Relaxed structures: P4/nmm HfSiS(001) on P-4m2 AlInP2(001) [zincblende (100)]

5 cells of HfSiS(001) on 4 of AlInP2(001), with [2-10] along [010]; the film is strained by +1.8% and +1.8% in the plane and −1.0% along its normal. The learned potential PET-MAD placed the film on the substrate, for up to three pairs of terminations. DFT then relaxed up to 6 Å on each side of the interface, with the rest of the substrate held and the rest of the film rigid, and the same atoms of each slab alone.

The interface (16 Al, 20 Hf, 16 In, 32 P, 20 S and 20 Si atoms), relaxed in r2SCAN+rVV10:
124
Lattice="0 7.9992 0 -7.9992 0 0 0 0 50.4" pbc="T T F"
In -0.004 0.006 6.547
In -4.003 4.006 6.547
P -4.001 1.654 6.848
P -0.002 2.36 6.849
P -0.002 5.654 6.848
P -4.002 6.36 6.849
Al -6.001 2.001 8.209
Al -2.003 1.999 8.207
Al -6.002 5.999 8.207
Al -2.001 6 8.209
P -6.015 0.001 9.527
P -5.98 3.999 9.528
P -2.015 4.001 9.527
P -1.981 7.998 9.528
In -4 0 11.072
In 0 0 11.072
In -4 4 11.072
In 0 4 11.072
P -4 2 12.622
P 0 2 12.622
P -4 5.999 12.622
P 0 5.999 12.622
Al -5.999 2 13.916
Al -2 2 13.916
Al -5.999 5.999 13.916
Al -2 5.999 13.916
P -5.999 0 15.21
P -2 0 15.21
P -5.999 4 15.21
P -2 4 15.21
In -4 0 16.76
In 0 0 16.76
In -4 4 16.76
In 0 4 16.76
P -4 2 18.31
P 0 2 18.31
P -4 5.999 18.31
P 0 5.999 18.31
Al -5.999 2 19.604
Al -2 2 19.604
Al -5.999 5.999 19.604
Al -2 5.999 19.604
P -5.999 0 20.898
P -2 0 20.898
P -5.999 4 20.898
P -2 4 20.898
In -4.003 0.01 22.436
In -7.997 3.988 22.435
In -7.992 0.022 22.464
In -4.007 3.977 22.464
P -7.985 2.028 24.021
P -4.019 1.971 24.021
P -7.982 5.983 23.968
P -4.02 6.013 23.969
Al -2.001 5.999 25.235
Al -2.003 1.999 25.308
Al -6.002 5.999 25.31
Al -6.002 1.998 25.379
P -2.328 4.032 26.608
P -1.677 7.965 26.609
P -5.613 4.029 26.711
P -6.392 7.967 26.711
In -7.982 4.179 27.172
In -4.024 7.816 27.171
S -7.667 5.178 29.844
S -4.365 6.803 29.843
S -1.203 0.415 29.916
S -6.018 1.991 29.878
S -2.831 3.565 29.915
Hf -5.204 4.359 30.82
Hf -6.828 7.622 30.82
Hf -3.608 1.214 30.876
Hf -0.427 2.766 30.876
Hf -2.018 5.99 30.858
Si -6.017 5.99 32.93
Si -5.218 0.385 32.953
Si -7.61 1.188 32.963
Si -2.017 1.99 32.974
Si -4.424 2.793 32.963
Si -6.815 3.596 32.953
Si -1.22 4.394 32.962
Si -3.624 5.189 32.951
Si -0.41 6.791 32.951
Si -2.815 7.586 32.962
Hf -1.217 0.391 35.098
Hf -6.017 1.99 35.098
Hf -2.817 3.59 35.098
Hf -7.617 5.19 35.098
Hf -4.417 6.79 35.098
S -3.617 1.19 35.966
S -0.417 2.79 35.966
S -5.217 4.39 35.966
S -2.017 5.99 35.966
S -6.817 7.59 35.966
S -1.217 0.389 37.879
S -6.016 1.989 37.879
S -2.817 3.589 37.879
S -7.616 5.189 37.879
S -4.417 6.789 37.879
Hf -3.617 1.188 38.747
Hf -0.417 2.788 38.747
Hf -5.216 4.388 38.747
Hf -2.017 5.988 38.747
Hf -6.816 7.588 38.747
Si -5.219 0.391 40.862
Si -7.618 1.189 40.862
Si -2.019 1.991 40.862
Si -4.419 2.789 40.862
Si -6.819 3.591 40.862
Si -1.219 4.389 40.862
Si -3.619 5.191 40.862
Si -6.019 5.989 40.862
Si -0.419 6.79 40.862
Si -2.819 7.589 40.862
Hf -1.217 0.391 42.969
Hf -6.017 1.991 42.969
Hf -2.817 3.59 42.969
Hf -7.617 5.19 42.969
Hf -4.417 6.79 42.969
S -3.618 1.19 43.922
S -0.418 2.79 43.922
S -5.218 4.39 43.922
S -2.018 5.99 43.922
S -6.818 7.59 43.922

The strained slab of P4/nmm HfSiS(001) alone (20 Hf, 20 S and 20 Si atoms), relaxed in r2SCAN+rVV10:
60
Lattice="0 7.9992 0 -7.9992 0 0 0 0 28" pbc="T T F"
S -1.219 0.389 6.948
S -6.019 1.988 6.948
S -2.819 3.588 6.948
S -7.619 5.188 6.948
S -4.419 6.788 6.948
Hf -3.619 1.189 7.929
Hf -0.419 2.789 7.929
Hf -5.219 4.388 7.929
Hf -2.019 5.988 7.929
Hf -6.819 7.588 7.929
Si -5.219 0.388 10.038
Si -7.619 1.189 10.038
Si -2.019 1.988 10.038
Si -4.419 2.788 10.038
Si -6.819 3.588 10.038
Si -1.219 4.388 10.038
Si -3.619 5.188 10.038
Si -6.019 5.988 10.038
Si -0.419 6.787 10.038
Si -2.819 7.588 10.038
Hf -1.219 0.388 12.176
Hf -6.019 1.988 12.176
Hf -2.819 3.588 12.176
Hf -7.618 5.188 12.176
Hf -4.419 6.787 12.176
S -3.619 1.188 13.044
S -0.419 2.787 13.044
S -5.218 4.387 13.044
S -2.019 5.987 13.044
S -6.818 7.587 13.044
S -1.219 0.387 14.957
S -6.018 1.986 14.957
S -2.818 3.586 14.957
S -7.618 5.186 14.957
S -4.418 6.786 14.957
Hf -3.618 1.186 15.825
Hf -0.419 2.785 15.825
Hf -5.218 4.385 15.825
Hf -2.018 5.985 15.825
Hf -6.818 7.585 15.825
Si -5.22 0.388 17.94
Si -7.62 1.187 17.94
Si -2.021 1.988 17.94
Si -4.42 2.786 17.94
Si -6.82 3.588 17.94
Si -1.22 4.386 17.94
Si -3.62 5.188 17.94
Si -6.02 5.986 17.94
Si -0.421 6.788 17.94
Si -2.82 7.586 17.94
Hf -1.219 0.388 20.048
Hf -6.018 1.988 20.048
Hf -2.819 3.588 20.048
Hf -7.618 5.188 20.048
Hf -4.419 6.787 20.048
S -3.619 1.188 21
S -0.42 2.788 21
S -5.219 4.387 21
S -2.02 5.987 21
S -6.819 7.587 21
